Relaxed structures from a DFT study of these cases:
- P in place of one Pd atom in the top plane of the Pd(111) surface
- P in place of one Pd atom 2.3 Å below the Pd(111) surface
- P in place of one Pd atom 4.5 Å below the Pd(111) surface

They can include metastable forms, forms that only their symmetry keeps from distorting, and reference structures, such as a clean host or a free molecule. Many lattices were held, and may come from another functional. Learned potentials proposed many of the starting structures, and made any amorphous part.

A slab (1 P and 53 Pd atoms), relaxed in rev-vdW-DF2 with the first 18 atoms held:
54
Lattice="8.2915 0 0 -4.1457 7.1806 0 0 0 24.8" pbc="T T F"
Pd 0 1.596 5.5
Pd 2.764 1.596 5.5
Pd 5.528 1.596 5.5
Pd -1.382 3.989 5.5
Pd 1.382 3.989 5.5
Pd 4.146 3.989 5.5
Pd -2.764 6.383 5.5
Pd 0 6.383 5.5
Pd 2.764 6.383 5.5
Pd 1.382 0.798 7.757
Pd 4.146 0.798 7.757
Pd 6.91 0.798 7.757
Pd 0 3.191 7.757
Pd 2.764 3.191 7.757
Pd 5.528 3.191 7.757
Pd -1.382 5.585 7.757
Pd 1.382 5.585 7.757
Pd 4.146 5.585 7.757
Pd -1.382 2.393 9.999
Pd 1.383 2.393 10.006
Pd 4.143 2.395 10.005
Pd 0.004 4.777 9.988
Pd 2.763 4.784 10.01
Pd 5.527 4.784 10.008
Pd -1.382 7.178 10.002
Pd 1.381 7.178 9.998
Pd 4.145 7.179 10.003
Pd -0.004 1.602 12.249
Pd 5.528 1.602 12.24
Pd 0 6.363 12.235
Pd 2.759 1.602 12.26
Pd -1.383 3.988 12.257
Pd 1.394 3.977 12.28
Pd 4.135 3.988 12.278
Pd -2.767 6.384 12.256
Pd 2.757 6.385 12.252
Pd 4.154 0.773 14.45
Pd 1.355 0.828 14.501
Pd 6.91 0.827 14.493
Pd -0.023 3.219 14.519
Pd 5.506 3.228 14.531
Pd -1.403 5.622 14.508
Pd 1.383 5.576 14.511
Pd 4.12 5.62 14.504
Pd 2.79 3.169 14.641
P 4.343 2.128 16.339
Pd -0.031 0.092 16.749
Pd 5.513 0.049 16.774
Pd 2.782 0.24 16.783
Pd 1.252 2.502 16.804
Pd 6.748 2.49 16.814
Pd 2.754 4.831 16.798
Pd -2.796 4.939 16.768
Pd -0.058 4.884 16.762

A slab (1 P and 53 Pd atoms), relaxed in rev-vdW-DF2 with the first 18 atoms held:
54
Lattice="8.2915 0 0 -4.1457 7.1806 0 0 0 24.8" pbc="T T F"
Pd 0 1.596 5.5
Pd 2.764 1.596 5.5
Pd 5.528 1.596 5.5
Pd -1.382 3.989 5.5
Pd 1.382 3.989 5.5
Pd 4.146 3.989 5.5
Pd -2.764 6.383 5.5
Pd 0 6.383 5.5
Pd 2.764 6.383 5.5
Pd 1.382 0.798 7.757
Pd 4.146 0.798 7.757
Pd 6.91 0.798 7.757
Pd 0 3.191 7.757
Pd 2.764 3.191 7.757
Pd 5.528 3.191 7.757
Pd -1.382 5.585 7.757
Pd 1.382 5.585 7.757
Pd 4.146 5.585 7.757
Pd 2.766 0.002 10.014
Pd -1.379 2.392 10.001
Pd 1.389 2.39 10.002
Pd 4.15 2.388 10.015
Pd -2.762 4.783 10.002
Pd -0.005 4.784 9.996
Pd 2.764 4.78 9.996
Pd -4.145 7.179 9.995
Pd 1.377 7.176 10.003
Pd 0.025 1.596 12.244
Pd 1.364 3.988 12.243
Pd 2.762 6.369 12.229
Pd 2.801 1.594 12.29
Pd 5.526 1.563 12.267
Pd -1.407 3.971 12.266
Pd 4.145 3.98 12.26
Pd -2.766 6.383 12.25
Pd -0.017 6.395 12.27
Pd 6.964 0.802 14.437
Pd 1.327 5.636 14.443
Pd 1.487 0.811 14.526
Pd -0.06 3.208 14.504
Pd -1.415 5.576 14.494
Pd 4.133 5.599 14.481
Pd 5.387 3.023 14.55
Pd 2.688 3.269 14.551
P 3.743 1.315 15.21
Pd 5.35 0.172 16.498
Pd 8.192 0.094 16.734
Pd 5.444 4.874 16.736
Pd 1.27 2.495 16.824
Pd 6.834 2.486 16.781
Pd -0.074 4.878 16.751
Pd 2.657 4.946 16.752
Pd 2.653 0.072 16.898
Pd 4.024 2.571 17.089

A slab (1 P and 53 Pd atoms), relaxed in rev-vdW-DF2 with the first 18 atoms held:
54
Lattice="8.2915 0 0 -4.1457 7.1806 0 0 0 24.8" pbc="T T F"
Pd 0 1.596 5.5
Pd 2.764 1.596 5.5
Pd 5.528 1.596 5.5
Pd -1.382 3.989 5.5
Pd 1.382 3.989 5.5
Pd 4.146 3.989 5.5
Pd -2.764 6.383 5.5
Pd 0 6.383 5.5
Pd 2.764 6.383 5.5
Pd 1.382 0.798 7.757
Pd 4.146 0.798 7.757
Pd 6.91 0.798 7.757
Pd 0 3.191 7.757
Pd 2.764 3.191 7.757
Pd 5.528 3.191 7.757
Pd -1.382 5.585 7.757
Pd 1.382 5.585 7.757
Pd 4.146 5.585 7.757
Pd 0.004 0.002 9.997
Pd 5.528 0.004 10.002
Pd -1.382 2.398 9.996
Pd 1.388 2.387 10.003
Pd 4.144 2.39 10.013
Pd -2.762 4.787 10.001
Pd 0.001 4.784 10.001
Pd 2.765 4.786 9.995
Pd -1.376 7.179 10.016
Pd -0.012 1.608 12.244
Pd 1.39 3.965 12.244
Pd 4.141 3.988 12.25
Pd 2.769 6.387 12.23
Pd 2.782 1.563 12.293
Pd 5.506 1.601 12.268
Pd -1.383 4.016 12.266
Pd -2.762 6.386 12.259
Pd 0.022 6.398 12.266
Pd 6.833 0.817 14.444
Pd 1.396 5.537 14.438
Pd 2.794 3.099 14.526
Pd -0.05 3.231 14.505
Pd 5.511 3.217 14.494
Pd 4.119 5.586 14.481
Pd -1.318 5.779 14.547
Pd 1.276 0.822 14.552
P 3.501 0.889 15.197
Pd 5.286 0.066 16.502
Pd 2.626 4.826 16.736
Pd 5.403 4.814 16.735
Pd 8.095 0.013 16.753
Pd 1.233 2.438 16.825
Pd 6.788 2.413 16.752
Pd -0.124 4.804 16.78
Pd 4.019 2.452 16.896
Pd 2.544 0.016 17.076

A slab (1 P and 53 Pd atoms), relaxed in rev-vdW-DF2 with the first 18 atoms held:
54
Lattice="8.2915 0 0 -4.1457 7.1806 0 0 0 24.8" pbc="T T F"
Pd 0 1.596 5.5
Pd 2.764 1.596 5.5
Pd 5.528 1.596 5.5
Pd -1.382 3.989 5.5
Pd 1.382 3.989 5.5
Pd 4.146 3.989 5.5
Pd -2.764 6.383 5.5
Pd 0 6.383 5.5
Pd 2.764 6.383 5.5
Pd 1.382 0.798 7.757
Pd 4.146 0.798 7.757
Pd 6.91 0.798 7.757
Pd 0 3.191 7.757
Pd 2.764 3.191 7.757
Pd 5.528 3.191 7.757
Pd -1.382 5.585 7.757
Pd 1.382 5.585 7.757
Pd 4.146 5.585 7.757
Pd 8.281 0.001 9.998
Pd -1.373 2.394 9.998
Pd 1.396 2.387 10.009
Pd 4.148 2.393 9.994
Pd -2.762 4.783 9.99
Pd 0.006 4.796 10.017
Pd 2.764 4.787 9.992
Pd -1.375 7.159 10.011
Pd 1.344 7.168 10.034
Pd -1.342 4.034 12.221
Pd 1.395 3.999 12.24
Pd 4.156 4.005 12.239
Pd -2.767 6.394 12.218
Pd 2.726 6.404 12.245
Pd 2.83 1.522 12.256
Pd 0.035 1.615 12.253
Pd 5.567 1.635 12.263
P 0.264 6.742 12.646
Pd -1.287 5.693 14.365
Pd 1.417 0.854 14.506
Pd 6.972 0.862 14.524
Pd 0.038 3.245 14.492
Pd 2.807 3.253 14.49
Pd 5.585 3.288 14.491
Pd 1.426 5.646 14.477
Pd 4.194 5.648 14.478
Pd 4.213 0.915 14.563
Pd -2.688 4.889 16.709
Pd 0.05 4.878 16.72
Pd 0.058 0.081 16.774
Pd 2.819 0.078 16.753
Pd 5.591 0.081 16.791
Pd -1.329 2.481 16.766
Pd 1.445 2.482 16.757
Pd 4.206 2.502 16.794
Pd 2.824 4.875 16.751

A slab (1 P and 53 Pd atoms), relaxed in rev-vdW-DF2 with the first 18 atoms held:
54
Lattice="8.2915 0 0 -4.1457 7.1806 0 0 0 24.8" pbc="T T F"
Pd 0 1.596 5.5
Pd 2.764 1.596 5.5
Pd 5.528 1.596 5.5
Pd -1.382 3.989 5.5
Pd 1.382 3.989 5.5
Pd 4.146 3.989 5.5
Pd -2.764 6.383 5.5
Pd 0 6.383 5.5
Pd 2.764 6.383 5.5
Pd 1.382 0.798 7.757
Pd 4.146 0.798 7.757
Pd 6.91 0.798 7.757
Pd 0 3.191 7.757
Pd 2.764 3.191 7.757
Pd 5.528 3.191 7.757
Pd -1.382 5.585 7.757
Pd 1.382 5.585 7.757
Pd 4.146 5.585 7.757
Pd 0.018 0.002 9.995
Pd 1.375 2.391 10.001
Pd 4.137 2.389 9.998
Pd 6.9 2.391 10.012
Pd -0.02 4.813 10.044
Pd 2.772 4.771 9.981
Pd 5.52 4.785 10.003
Pd -1.37 7.176 10.039
Pd 1.376 7.165 10.003
P 0.479 6.262 12.078
Pd 1.355 3.992 12.235
Pd 4.143 3.959 12.244
Pd 2.825 6.367 12.232
Pd 5.463 1.504 12.259
Pd -0.022 1.593 12.254
Pd 2.733 1.574 12.256
Pd -1.408 3.98 12.265
Pd -2.722 6.375 12.26
Pd 1.281 5.622 14.394
Pd 1.324 0.791 14.501
Pd 4.067 0.785 14.477
Pd 6.867 0.795 14.511
Pd -0.051 3.183 14.506
Pd 2.708 3.195 14.483
Pd 5.479 3.169 14.49
Pd -1.435 5.579 14.481
Pd 4.105 5.571 14.493
Pd 4.074 2.403 16.749
Pd -0.068 4.794 16.728
Pd 2.678 4.797 16.715
Pd -1.451 7.177 16.749
Pd 1.305 7.179 16.725
Pd 1.314 2.393 16.758
Pd 6.835 2.397 16.77
Pd 5.449 4.78 16.76
Pd 4.078 7.177 16.765
